Relaxed structures from a DFT study of Al at the coincidence interface of Cu(111) with Mo(110)

They can include metastable forms and reference structures, such as a clean host or a free molecule. Learned potentials proposed many of the starting structures, and made any amorphous part.

A slab (AlCu119Mo64), relaxed in r2SCAN with the first 36 atoms held:
184
Lattice="0 8.7579 0 -12.641 0 0 0 0 32.21" pbc="T T F"
Mo -4.735 0.002 13.129
Mo -11.056 0.123 13.102
Mo -7.895 0.065 13.141
Mo -1.576 0.065 13.141
Mo -6.315 2.21 13.139
Mo -3.156 2.21 13.139
Mo -12.635 2.297 13.116
Mo -9.477 2.297 13.116
Mo -7.895 4.444 13.141
Mo -4.735 4.381 13.129
Mo -1.576 4.444 13.141
Mo -11.056 4.502 13.102
Mo -6.315 6.589 13.139
Mo -3.156 6.589 13.139
Mo -12.635 6.676 13.116
Mo -9.477 6.676 13.116
Cu -11.056 3.079 15.319
Cu -11.056 7.458 15.319
Cu -12.337 0.943 15.353
Cu -9.775 0.943 15.353
Cu -7.267 1.236 15.44
Cu -2.204 1.236 15.44
Cu -4.735 1.408 15.365
Cu -8.517 3.266 15.421
Cu -0.954 3.266 15.421
Cu -6.01 3.55 15.396
Cu -3.46 3.55 15.396
Cu -12.337 5.322 15.353
Cu -9.775 5.322 15.353
Cu -7.267 5.615 15.44
Cu -2.204 5.615 15.44
Cu -4.735 5.787 15.365
Cu -8.517 7.645 15.421
Cu -0.954 7.645 15.421
Cu -6.01 7.929 15.396
Cu -3.46 7.929 15.396
Mo -12.636 0.073 6.493
Mo -9.473 0.073 6.495
Mo -6.314 0.058 6.501
Mo -3.155 0.059 6.501
Mo -4.734 2.245 6.502
Mo -11.054 2.266 6.492
Mo -7.893 2.255 6.499
Mo -1.575 2.255 6.497
Mo -6.314 4.438 6.501
Mo -3.154 4.438 6.501
Mo -12.636 4.452 6.494
Mo -9.472 4.452 6.494
Mo -11.054 6.645 6.493
Mo -7.893 6.635 6.498
Mo -4.734 6.624 6.503
Mo -1.575 6.635 6.497
Mo -11.055 0.077 8.648
Mo -11.055 4.456 8.648
Mo -7.894 0.066 8.657
Mo -4.734 0.055 8.661
Mo -1.575 0.066 8.656
Mo -6.313 2.248 8.66
Mo -3.154 2.248 8.66
Mo -12.636 2.263 8.651
Mo -9.474 2.263 8.651
Mo -7.894 4.445 8.657
Mo -4.734 4.434 8.66
Mo -1.575 4.445 8.656
Mo -12.636 6.642 8.651
Mo -9.474 6.642 8.651
Mo -6.314 6.627 8.66
Mo -3.155 6.627 8.66
Mo -6.315 0.047 10.912
Mo -3.155 0.047 10.912
Mo -12.637 0.084 10.9
Mo -9.473 0.084 10.9
Mo -4.735 2.228 10.912
Mo -11.055 2.281 10.895
Mo -7.894 2.256 10.909
Mo -1.575 2.255 10.909
Mo -6.315 4.426 10.912
Mo -3.154 4.426 10.912
Mo -12.637 4.463 10.9
Mo -9.474 4.463 10.9
Mo -7.894 6.634 10.909
Mo -4.735 6.606 10.912
Mo -1.576 6.634 10.909
Mo -11.055 6.661 10.895
Cu -11.056 0.361 17.433
Cu -12.325 2.564 17.448
Cu -9.786 2.565 17.448
Cu -11.056 4.738 17.433
Cu -12.324 6.944 17.448
Cu -9.787 6.945 17.448
Cu -8.511 0.421 17.478
Cu -0.959 0.42 17.478
Cu -5.982 0.512 17.495
Cu -3.487 0.511 17.495
Cu -7.239 2.665 17.5
Cu -4.734 2.713 17.483
Cu -2.231 2.663 17.5
Cu -8.512 4.8 17.477
Cu -0.958 4.799 17.477
Cu -5.982 4.892 17.495
Cu -3.487 4.891 17.495
Cu -7.238 7.045 17.5
Cu -2.23 7.044 17.499
Cu -4.734 7.093 17.483
Cu -11.055 1.87 19.508
Cu -8.519 1.895 19.535
Cu -0.949 1.893 19.533
Cu -12.322 4.065 19.514
Cu -9.788 4.066 19.515
Cu -11.055 6.247 19.507
Cu -8.521 6.275 19.531
Cu -0.948 6.273 19.531
Cu -12.321 8.445 19.513
Cu -9.788 8.446 19.514
Cu -5.99 1.922 19.563
Cu -3.478 1.921 19.562
Cu -7.255 4.103 19.552
Cu -4.734 4.114 19.561
Cu -2.215 4.101 19.551
Cu -5.992 6.303 19.563
Cu -3.477 6.302 19.561
Cu -7.253 8.482 19.556
Cu -4.734 8.492 19.564
Cu -2.216 8.48 19.555
Cu -12.321 1.157 21.584
Cu -9.79 1.159 21.586
Cu -7.259 1.174 21.616
Cu -4.735 1.175 21.628
Cu -2.211 1.173 21.613
Cu -11.055 3.344 21.58
Cu -8.525 3.356 21.6
Cu -5.999 3.367 21.619
Cu -3.471 3.367 21.618
Cu -0.944 3.354 21.596
Cu -12.32 5.536 21.583
Cu -9.79 5.537 21.585
Cu -7.264 5.556 21.612
Cu -4.735 5.56 21.621
Cu -2.206 5.553 21.61
Cu -11.056 7.723 21.577
Cu -8.526 7.736 21.6
Cu -5.998 7.747 21.627
Cu -3.472 7.745 21.626
Cu -0.944 7.734 21.597
Cu -11.056 0.425 23.64
Cu -12.32 2.616 23.645
Cu -9.791 2.616 23.647
Cu -11.055 4.803 23.639
Cu -12.318 6.994 23.642
Cu -9.793 6.995 23.643
Cu -8.527 0.429 23.658
Cu -5.999 0.436 23.684
Cu -3.472 0.436 23.683
Cu -0.943 0.428 23.655
Cu -7.264 2.623 23.671
Cu -4.735 2.629 23.678
Cu -2.207 2.622 23.668
Cu -8.526 4.809 23.66
Cu -5.996 4.812 23.674
Cu -3.475 4.811 23.673
Cu -0.944 4.808 23.657
Cu -7.264 6.999 23.673
Cu -4.736 7.003 23.682
Cu -2.208 6.998 23.671
Cu -11.054 1.881 25.685
Cu -8.534 1.884 25.701
Cu -6.004 1.888 25.734
Cu -3.462 1.888 25.731
Cu -0.933 1.884 25.697
Cu -12.314 4.071 25.687
Cu -9.794 4.071 25.689
Cu -7.272 4.079 25.726
Cu -2.195 4.079 25.721
Cu -11.054 6.258 25.684
Cu -8.535 6.266 25.699
Cu -6.004 6.274 25.733
Cu -3.464 6.274 25.73
Cu -0.932 6.266 25.695
Cu -12.314 8.45 25.687
Cu -9.794 8.45 25.689
Cu -7.269 8.458 25.711
Cu -4.734 8.461 25.721
Cu -2.198 8.457 25.707
Al -4.734 4.08 25.866

A slab (AlCu119Mo64), relaxed in r2SCAN with the first 36 atoms held:
184
Lattice="0 8.7579 0 -12.641 0 0 0 0 32.21" pbc="T T F"
Mo -4.735 0.002 13.129
Mo -11.056 0.123 13.102
Mo -7.895 0.065 13.141
Mo -1.576 0.065 13.141
Mo -6.315 2.21 13.139
Mo -3.156 2.21 13.139
Mo -12.635 2.297 13.116
Mo -9.477 2.297 13.116
Mo -7.895 4.444 13.141
Mo -4.735 4.381 13.129
Mo -1.576 4.444 13.141
Mo -11.056 4.502 13.102
Mo -6.315 6.589 13.139
Mo -3.156 6.589 13.139
Mo -12.635 6.676 13.116
Mo -9.477 6.676 13.116
Cu -11.056 3.079 15.319
Cu -11.056 7.458 15.319
Cu -12.337 0.943 15.353
Cu -9.775 0.943 15.353
Cu -7.267 1.236 15.44
Cu -2.204 1.236 15.44
Cu -4.735 1.408 15.365
Cu -8.517 3.266 15.421
Cu -0.954 3.266 15.421
Cu -6.01 3.55 15.396
Cu -3.46 3.55 15.396
Cu -12.337 5.322 15.353
Cu -9.775 5.322 15.353
Cu -7.267 5.615 15.44
Cu -2.204 5.615 15.44
Cu -4.735 5.787 15.365
Cu -8.517 7.645 15.421
Cu -0.954 7.645 15.421
Cu -6.01 7.929 15.396
Cu -3.46 7.929 15.396
Mo -12.638 0.072 6.494
Mo -9.474 0.072 6.495
Mo -6.316 0.057 6.502
Mo -3.156 0.057 6.501
Mo -4.736 2.243 6.503
Mo -11.056 2.264 6.493
Mo -7.894 2.254 6.499
Mo -1.577 2.254 6.498
Mo -6.316 4.436 6.502
Mo -3.156 4.436 6.501
Mo -12.637 4.45 6.494
Mo -9.474 4.45 6.495
Mo -11.056 6.643 6.493
Mo -7.895 6.633 6.499
Mo -4.736 6.622 6.503
Mo -1.577 6.633 6.498
Mo -11.057 0.076 8.649
Mo -11.057 4.455 8.649
Mo -7.895 0.064 8.657
Mo -4.735 0.053 8.661
Mo -1.576 0.065 8.657
Mo -6.315 2.247 8.66
Mo -3.156 2.246 8.66
Mo -12.637 2.262 8.651
Mo -9.476 2.262 8.652
Mo -7.895 4.444 8.657
Mo -4.735 4.433 8.661
Mo -1.576 4.444 8.657
Mo -12.637 6.641 8.651
Mo -9.476 6.641 8.652
Mo -6.315 6.625 8.66
Mo -3.156 6.625 8.66
Mo -6.316 0.046 10.912
Mo -3.155 0.046 10.912
Mo -12.638 0.084 10.9
Mo -9.474 0.084 10.9
Mo -4.736 2.227 10.912
Mo -11.056 2.281 10.895
Mo -7.895 2.255 10.909
Mo -1.576 2.255 10.909
Mo -6.316 4.425 10.912
Mo -3.155 4.425 10.912
Mo -12.638 4.463 10.9
Mo -9.474 4.463 10.9
Mo -7.895 6.633 10.909
Mo -4.736 6.606 10.912
Mo -1.576 6.633 10.909
Mo -11.056 6.66 10.895
Cu -11.056 0.361 17.433
Cu -12.325 2.565 17.448
Cu -9.787 2.566 17.448
Cu -11.056 4.741 17.431
Cu -12.325 6.945 17.448
Cu -9.786 6.946 17.448
Cu -8.51 0.422 17.479
Cu -0.959 0.42 17.478
Cu -5.981 0.512 17.496
Cu -3.488 0.511 17.495
Cu -7.239 2.666 17.5
Cu -4.734 2.714 17.482
Cu -2.231 2.664 17.5
Cu -8.511 4.802 17.476
Cu -0.959 4.8 17.476
Cu -5.981 4.891 17.495
Cu -3.487 4.891 17.495
Cu -7.238 7.045 17.5
Cu -2.231 7.043 17.5
Cu -4.734 7.092 17.483
Cu -11.055 1.871 19.508
Cu -8.52 1.896 19.534
Cu -0.949 1.894 19.532
Cu -12.32 4.068 19.511
Cu -9.789 4.069 19.511
Cu -11.054 6.251 19.506
Cu -8.52 6.276 19.532
Cu -0.947 6.274 19.531
Cu -12.321 8.447 19.514
Cu -9.788 8.448 19.515
Cu -5.99 1.922 19.563
Cu -3.478 1.921 19.562
Cu -7.256 4.104 19.551
Cu -4.734 4.113 19.562
Cu -2.212 4.102 19.551
Cu -5.99 6.299 19.563
Cu -3.477 6.298 19.563
Cu -7.252 8.481 19.557
Cu -4.734 8.488 19.564
Cu -2.216 8.479 19.555
Cu -12.319 1.158 21.585
Cu -9.791 1.16 21.587
Cu -7.267 1.173 21.616
Cu -4.735 1.169 21.626
Cu -2.203 1.171 21.612
Cu -11.055 3.345 21.578
Cu -8.533 3.36 21.598
Cu -6.006 3.372 21.62
Cu -3.464 3.37 21.619
Cu -0.936 3.358 21.594
Cu -12.316 5.539 21.581
Cu -9.794 5.54 21.584
Cu -7.268 5.557 21.614
Cu -4.735 5.56 21.628
Cu -2.202 5.554 21.611
Cu -11.056 7.726 21.579
Cu -8.529 7.736 21.602
Cu -6 7.742 21.628
Cu -3.47 7.741 21.625
Cu -0.941 7.734 21.598
Cu -11.057 0.421 23.643
Cu -12.314 2.614 23.645
Cu -9.799 2.615 23.647
Cu -11.056 4.803 23.64
Cu -12.318 6.993 23.645
Cu -9.795 6.994 23.647
Cu -8.537 0.43 23.663
Cu -6.01 0.429 23.687
Cu -3.464 0.429 23.685
Cu -0.937 0.429 23.659
Cu -7.281 2.627 23.675
Al -4.738 2.631 23.706
Cu -2.193 2.625 23.671
Cu -8.535 4.811 23.658
Cu -6.009 4.831 23.684
Cu -3.465 4.831 23.682
Cu -0.937 4.808 23.654
Cu -7.273 7.005 23.674
Cu -4.737 7.011 23.688
Cu -2.2 7.004 23.671
Cu -11.055 1.879 25.689
Cu -8.538 1.885 25.706
Cu -0.932 1.884 25.701
Cu -12.315 4.07 25.689
Cu -9.794 4.071 25.692
Cu -7.268 4.083 25.719
Cu -2.201 4.082 25.714
Cu -11.055 6.258 25.688
Cu -8.532 6.265 25.703
Cu -6.003 6.284 25.726
Cu -3.467 6.283 25.723
Cu -0.936 6.264 25.698
Cu -12.314 8.448 25.693
Cu -9.796 8.449 25.697
Cu -7.275 8.46 25.72
Cu -4.735 8.47 25.734
Cu -2.195 8.459 25.715
Cu -6.008 1.894 25.756
Cu -3.462 1.893 25.753
Cu -4.735 4.095 25.758

A slab (AlCu120Mo64), relaxed in r2SCAN with the first 36 atoms held:
185
Lattice="0 8.7579 0 -12.641 0 0 0 0 32.21" pbc="T T F"
Mo -4.735 0.002 13.129
Mo -11.056 0.123 13.102
Mo -7.895 0.065 13.141
Mo -1.576 0.065 13.141
Mo -6.315 2.21 13.139
Mo -3.156 2.21 13.139
Mo -12.635 2.297 13.116
Mo -9.477 2.297 13.116
Mo -7.895 4.444 13.141
Mo -4.735 4.381 13.129
Mo -1.576 4.444 13.141
Mo -11.056 4.502 13.102
Mo -6.315 6.589 13.139
Mo -3.156 6.589 13.139
Mo -12.635 6.676 13.116
Mo -9.477 6.676 13.116
Cu -11.056 3.079 15.319
Cu -11.056 7.458 15.319
Cu -12.337 0.943 15.353
Cu -9.775 0.943 15.353
Cu -7.267 1.236 15.44
Cu -2.204 1.236 15.44
Cu -4.735 1.408 15.365
Cu -8.517 3.266 15.421
Cu -0.954 3.266 15.421
Cu -6.01 3.55 15.396
Cu -3.46 3.55 15.396
Cu -12.337 5.322 15.353
Cu -9.775 5.322 15.353
Cu -7.267 5.615 15.44
Cu -2.204 5.615 15.44
Cu -4.735 5.787 15.365
Cu -8.517 7.645 15.421
Cu -0.954 7.645 15.421
Cu -6.01 7.929 15.396
Cu -3.46 7.929 15.396
Al -12.638 2.26 4.548
Mo -12.637 0.091 6.407
Mo -12.639 4.432 6.406
Mo -9.472 0.047 6.482
Mo -3.159 0.038 6.491
Mo -6.316 0.055 6.495
Mo -4.739 2.245 6.523
Mo -10.996 2.265 6.505
Mo -7.89 2.254 6.519
Mo -1.634 2.255 6.509
Mo -6.314 4.44 6.495
Mo -9.469 4.471 6.485
Mo -3.159 4.462 6.489
Mo -11.059 6.644 6.489
Mo -7.893 6.631 6.505
Mo -4.736 6.625 6.509
Mo -1.572 6.634 6.494
Mo -11.053 0.065 8.649
Mo -12.637 2.263 8.647
Mo -11.053 4.466 8.649
Mo -12.637 6.641 8.637
Mo -7.893 0.062 8.658
Mo -4.735 0.052 8.663
Mo -1.579 0.054 8.657
Mo -6.314 2.247 8.658
Mo -3.16 2.247 8.67
Mo -9.47 2.262 8.662
Mo -7.894 4.447 8.659
Mo -4.736 4.437 8.662
Mo -1.579 4.455 8.657
Mo -9.477 6.641 8.659
Mo -6.314 6.626 8.663
Mo -3.154 6.626 8.667
Mo -6.316 0.045 10.914
Mo -3.151 0.046 10.913
Mo -12.637 0.082 10.895
Mo -9.479 0.083 10.9
Mo -4.732 2.227 10.913
Mo -11.059 2.281 10.892
Mo -7.897 2.255 10.91
Mo -1.573 2.255 10.906
Mo -6.316 4.426 10.913
Mo -3.151 4.425 10.913
Mo -12.637 4.464 10.895
Mo -9.478 4.463 10.9
Mo -7.897 6.634 10.909
Mo -4.734 6.606 10.912
Mo -1.575 6.634 10.912
Mo -11.057 6.66 10.898
Cu -11.055 0.358 17.43
Cu -12.325 2.563 17.446
Cu -9.786 2.564 17.447
Cu -11.055 4.737 17.431
Cu -12.325 6.942 17.446
Cu -9.786 6.942 17.447
Cu -8.51 0.42 17.477
Cu -0.959 0.418 17.476
Cu -5.98 0.512 17.495
Cu -3.487 0.511 17.495
Cu -7.238 2.664 17.499
Cu -4.734 2.714 17.484
Cu -2.23 2.663 17.499
Cu -8.51 4.799 17.477
Cu -0.959 4.798 17.477
Cu -5.981 4.891 17.495
Cu -3.487 4.89 17.495
Cu -7.238 7.043 17.499
Cu -2.23 7.042 17.5
Cu -4.734 7.092 17.483
Cu -11.055 1.868 19.505
Cu -8.52 1.895 19.532
Cu -0.948 1.893 19.531
Cu -12.321 4.064 19.511
Cu -9.788 4.066 19.512
Cu -11.054 6.247 19.505
Cu -8.52 6.274 19.532
Cu -0.948 6.272 19.531
Cu -12.321 8.444 19.511
Cu -9.788 8.445 19.512
Cu -5.99 1.923 19.563
Cu -3.478 1.923 19.562
Cu -7.253 4.103 19.554
Cu -4.734 4.115 19.563
Cu -2.215 4.101 19.553
Cu -5.99 6.303 19.563
Cu -3.478 6.301 19.562
Cu -7.253 8.482 19.553
Cu -4.734 8.494 19.563
Cu -2.215 8.48 19.552
Cu -12.319 1.156 21.58
Cu -9.791 1.158 21.582
Cu -7.262 1.176 21.613
Cu -4.735 1.18 21.627
Cu -2.207 1.174 21.61
Cu -11.055 3.343 21.576
Cu -8.527 3.356 21.597
Cu -5.998 3.369 21.624
Cu -3.472 3.368 21.622
Cu -0.942 3.354 21.594
Cu -12.319 5.535 21.581
Cu -9.791 5.537 21.583
Cu -7.262 5.555 21.613
Cu -4.735 5.559 21.627
Cu -2.207 5.553 21.61
Cu -11.055 7.722 21.576
Cu -8.527 7.735 21.597
Cu -5.998 7.748 21.624
Cu -3.472 7.747 21.622
Cu -0.942 7.733 21.593
Cu -11.053 0.421 23.637
Cu -12.316 2.611 23.641
Cu -9.79 2.612 23.643
Cu -11.053 4.799 23.637
Cu -12.316 6.99 23.641
Cu -9.79 6.991 23.643
Cu -8.526 0.428 23.655
Cu -5.998 0.436 23.677
Cu -3.468 0.435 23.676
Cu -0.939 0.426 23.652
Cu -7.262 2.622 23.668
Cu -4.733 2.625 23.68
Cu -2.204 2.621 23.666
Cu -8.526 4.806 23.655
Cu -5.998 4.814 23.678
Cu -3.468 4.814 23.676
Cu -0.94 4.805 23.652
Cu -7.262 7.001 23.668
Cu -4.733 7.005 23.68
Cu -2.204 7 23.666
Cu -11.05 1.88 25.683
Cu -8.527 1.885 25.698
Cu -5.997 1.891 25.717
Cu -3.463 1.891 25.714
Cu -0.933 1.884 25.694
Cu -12.312 4.07 25.685
Cu -9.789 4.071 25.687
Cu -7.263 4.078 25.709
Cu -4.73 4.081 25.718
Cu -2.197 4.077 25.705
Cu -11.05 6.259 25.682
Cu -8.527 6.264 25.698
Cu -5.997 6.27 25.716
Cu -3.463 6.269 25.714
Cu -0.933 6.263 25.694
Cu -12.312 8.449 25.685
Cu -9.789 8.45 25.687
Cu -7.263 8.457 25.709
Cu -4.73 8.46 25.718
Cu -2.197 8.456 25.705

A slab (Cu120Mo64), relaxed in r2SCAN with the first 36 atoms held:
184
Lattice="0 8.7579 0 -12.641 0 0 0 0 32.21" pbc="T T F"
Mo -4.735 0.002 13.129
Mo -11.056 0.123 13.102
Mo -7.895 0.065 13.141
Mo -1.576 0.065 13.141
Mo -6.315 2.21 13.139
Mo -3.156 2.21 13.139
Mo -12.635 2.297 13.116
Mo -9.477 2.297 13.116
Mo -7.895 4.444 13.141
Mo -4.735 4.381 13.129
Mo -1.576 4.444 13.141
Mo -11.056 4.502 13.102
Mo -6.315 6.589 13.139
Mo -3.156 6.589 13.139
Mo -12.635 6.676 13.116
Mo -9.477 6.676 13.116
Cu -11.056 3.079 15.319
Cu -11.056 7.458 15.319
Cu -12.337 0.943 15.353
Cu -9.775 0.943 15.353
Cu -7.267 1.236 15.44
Cu -2.204 1.236 15.44
Cu -4.735 1.408 15.365
Cu -8.517 3.266 15.421
Cu -0.954 3.266 15.421
Cu -6.01 3.55 15.396
Cu -3.46 3.55 15.396
Cu -12.337 5.322 15.353
Cu -9.775 5.322 15.353
Cu -7.267 5.615 15.44
Cu -2.204 5.615 15.44
Cu -4.735 5.787 15.365
Cu -8.517 7.645 15.421
Cu -0.954 7.645 15.421
Cu -6.01 7.929 15.396
Cu -3.46 7.929 15.396
Mo -12.64 0.071 6.494
Mo -9.476 0.071 6.494
Mo -6.317 0.057 6.5
Mo -3.158 0.057 6.5
Mo -4.738 2.243 6.501
Mo -11.058 2.264 6.492
Mo -7.897 2.253 6.497
Mo -1.579 2.254 6.497
Mo -6.317 4.436 6.5
Mo -3.158 4.436 6.5
Mo -12.64 4.45 6.494
Mo -9.476 4.45 6.494
Mo -11.058 6.643 6.492
Mo -7.897 6.633 6.498
Mo -4.738 6.622 6.502
Mo -1.579 6.633 6.497
Mo -11.058 0.075 8.648
Mo -11.058 4.454 8.648
Mo -7.896 0.064 8.656
Mo -4.737 0.054 8.66
Mo -1.578 0.064 8.656
Mo -6.316 2.246 8.659
Mo -3.157 2.246 8.659
Mo -12.639 2.262 8.651
Mo -9.477 2.261 8.651
Mo -7.896 4.443 8.656
Mo -4.737 4.432 8.66
Mo -1.578 4.443 8.656
Mo -12.639 6.641 8.651
Mo -9.477 6.641 8.651
Mo -6.316 6.625 8.659
Mo -3.157 6.625 8.659
Mo -6.317 0.046 10.911
Mo -3.156 0.046 10.912
Mo -12.639 0.083 10.9
Mo -9.475 0.083 10.899
Mo -4.737 2.227 10.911
Mo -11.057 2.28 10.895
Mo -7.896 2.254 10.908
Mo -1.577 2.254 10.909
Mo -6.317 4.425 10.912
Mo -3.156 4.425 10.912
Mo -12.639 4.462 10.9
Mo -9.475 4.462 10.899
Mo -7.896 6.633 10.908
Mo -4.737 6.606 10.911
Mo -1.577 6.633 10.909
Mo -11.057 6.659 10.895
Cu -11.055 0.358 17.431
Cu -12.325 2.563 17.447
Cu -9.786 2.564 17.447
Cu -11.055 4.737 17.431
Cu -12.325 6.942 17.447
Cu -9.786 6.942 17.447
Cu -8.51 0.42 17.477
Cu -0.959 0.418 17.477
Cu -5.981 0.512 17.495
Cu -3.486 0.511 17.495
Cu -7.238 2.664 17.5
Cu -4.733 2.713 17.484
Cu -2.23 2.663 17.5
Cu -8.51 4.799 17.477
Cu -0.959 4.797 17.477
Cu -5.981 4.891 17.495
Cu -3.487 4.89 17.495
Cu -7.238 7.043 17.5
Cu -2.23 7.042 17.5
Cu -4.733 7.092 17.484
Cu -11.054 1.869 19.505
Cu -8.52 1.895 19.533
Cu -0.948 1.893 19.532
Cu -12.321 4.065 19.512
Cu -9.788 4.066 19.512
Cu -11.054 6.247 19.506
Cu -8.52 6.274 19.533
Cu -0.948 6.272 19.532
Cu -12.321 8.444 19.512
Cu -9.788 8.445 19.512
Cu -5.99 1.924 19.564
Cu -3.478 1.923 19.563
Cu -7.253 4.103 19.554
Cu -4.734 4.115 19.564
Cu -2.215 4.101 19.553
Cu -5.99 6.303 19.564
Cu -3.478 6.302 19.563
Cu -7.253 8.482 19.554
Cu -4.734 8.494 19.564
Cu -2.215 8.48 19.553
Cu -12.319 1.157 21.581
Cu -9.791 1.158 21.583
Cu -7.262 1.176 21.614
Cu -4.735 1.18 21.628
Cu -2.207 1.174 21.611
Cu -11.055 3.344 21.577
Cu -8.527 3.356 21.598
Cu -5.998 3.37 21.625
Cu -3.472 3.369 21.623
Cu -0.942 3.354 21.594
Cu -12.319 5.536 21.581
Cu -9.791 5.537 21.583
Cu -7.262 5.555 21.614
Cu -4.735 5.559 21.628
Cu -2.207 5.553 21.611
Cu -11.055 7.723 21.577
Cu -8.527 7.735 21.598
Cu -5.998 7.749 21.625
Cu -3.472 7.747 21.623
Cu -0.942 7.733 21.595
Cu -11.053 0.421 23.638
Cu -12.316 2.612 23.642
Cu -9.789 2.612 23.644
Cu -11.053 4.8 23.638
Cu -12.316 6.991 23.642
Cu -9.789 6.991 23.644
Cu -8.526 0.428 23.656
Cu -5.997 0.436 23.679
Cu -3.468 0.435 23.677
Cu -0.939 0.427 23.653
Cu -7.262 2.623 23.669
Cu -4.733 2.626 23.681
Cu -2.204 2.622 23.667
Cu -8.526 4.807 23.656
Cu -5.998 4.815 23.679
Cu -3.468 4.814 23.677
Cu -0.939 4.806 23.653
Cu -7.262 7.002 23.669
Cu -4.733 7.005 23.681
Cu -2.204 7 23.667
Cu -11.05 1.88 25.684
Cu -8.526 1.885 25.699
Cu -5.997 1.891 25.718
Cu -3.463 1.891 25.716
Cu -0.933 1.884 25.695
Cu -12.312 4.071 25.686
Cu -9.789 4.071 25.689
Cu -7.262 4.078 25.71
Cu -4.73 4.081 25.719
Cu -2.197 4.077 25.707
Cu -11.05 6.259 25.684
Cu -8.526 6.264 25.699
Cu -5.997 6.27 25.718
Cu -3.463 6.27 25.716
Cu -0.933 6.263 25.695
Cu -12.312 8.45 25.686
Cu -9.789 8.45 25.689
Cu -7.263 8.457 25.711
Cu -4.73 8.46 25.72
Cu -2.197 8.456 25.707
